Relaxed structures: F-43m ZnSe(110) on Cm AlGa3N4(010) [wurtzite (11-20)]

5 cells of ZnSe(110) on 2 of AlGa3N4(010), with [001] along [001]; the film is strained by +3.0% and −3.0% in the plane and +0.5% along its normal. The learned potential PET-MAD placed the film on the substrate, for up to three pairs of terminations. DFT then relaxed up to 6 Å on each side of the interface, with the rest of the substrate held and the rest of the film rigid, and the same atoms of each slab alone.

The strained slab of F-43m ZnSe(110) alone (50 Se and 50 Zn atoms), relaxed in r2SCAN+rVV10:
100
Lattice="5.4754 0 0 0.0019 20.5485 0 0 0 32" pbc="T T F"
Se 1.626 2.733 6.812
Se 1.626 6.842 6.812
Se 1.626 10.952 6.811
Se 1.627 15.062 6.812
Se 1.628 19.172 6.81
Zn 2.698 0.678 7.419
Zn 2.697 4.788 7.42
Zn 2.698 8.898 7.42
Zn 2.697 13.007 7.421
Zn 2.699 17.117 7.42
Zn 0.387 2.731 8.904
Zn 0.388 6.842 8.904
Zn 0.388 10.952 8.903
Zn 0.388 15.061 8.904
Zn 0.389 19.17 8.903
Se 4.501 0.676 8.996
Se 4.503 4.786 8.996
Se 4.503 8.896 8.996
Se 4.503 13.006 8.996
Se 4.503 17.115 8.996
Zn 3.104 0.674 11.009
Se 1.748 2.729 10.967
Zn 3.104 4.784 11.009
Se 1.748 6.839 10.968
Zn 3.105 8.894 11.009
Se 1.748 10.949 10.967
Zn 3.105 13.004 11.009
Se 1.748 15.058 10.967
Zn 3.105 17.113 11.009
Se 1.748 19.168 10.967
Se 4.506 0.671 12.994
Zn 0.379 2.726 12.994
Se 4.507 4.781 12.994
Zn 0.379 6.836 12.994
Se 4.507 8.89 12.994
Zn 0.38 10.946 12.994
Se 4.507 13 12.994
Zn 0.38 15.055 12.994
Se 4.508 17.11 12.994
Zn 0.38 19.165 12.994
Zn 3.116 0.671 15
Se 1.769 2.726 15
Zn 3.117 4.781 15
Se 1.769 6.836 15
Zn 3.117 8.891 15
Se 1.769 10.945 15
Zn 3.117 13 15
Se 1.77 15.055 15
Zn 3.118 17.11 15
Se 1.77 19.165 15
Se 4.506 0.671 17.006
Zn 0.379 2.726 17.007
Se 4.507 4.781 17.006
Zn 0.379 6.836 17.007
Se 4.507 8.89 17.006
Zn 0.38 10.946 17.007
Se 4.507 13 17.006
Zn 0.38 15.055 17.007
Se 4.508 17.11 17.006
Zn 0.38 19.165 17.007
Zn 3.116 0.671 19.013
Se 1.769 2.726 19.013
Zn 3.117 4.781 19.013
Se 1.769 6.836 19.013
Zn 3.117 8.891 19.013
Se 1.769 10.945 19.013
Zn 3.117 13 19.013
Se 1.77 15.055 19.013
Zn 3.118 17.11 19.013
Se 1.77 19.165 19.013
Se 4.49 0.677 21.037
Zn 0.369 2.733 20.998
Se 4.49 4.787 21.037
Zn 0.369 6.843 20.998
Se 4.491 8.897 21.037
Zn 0.37 10.953 20.998
Se 4.491 13.006 21.037
Zn 0.37 15.062 20.998
Se 4.491 17.116 21.037
Zn 0.37 19.172 20.998
Se 1.773 2.736 23.007
Se 1.773 6.846 23.007
Se 1.774 10.956 23.007
Se 1.774 15.065 23.007
Se 1.774 19.175 23.007
Zn 3.13 0.682 23.102
Zn 3.131 4.792 23.102
Zn 3.131 8.901 23.102
Zn 3.132 13.011 23.102
Zn 3.132 17.121 23.102
Zn 5.444 2.738 24.581
Zn 5.445 6.847 24.581
Zn 5.445 10.957 24.581
Zn 5.445 15.067 24.581
Zn 5.446 19.176 24.581
Se 4.375 0.682 25.19
Se 4.375 4.792 25.19
Se 4.375 8.902 25.19
Se 4.376 13.012 25.19
Se 4.376 17.121 25.19
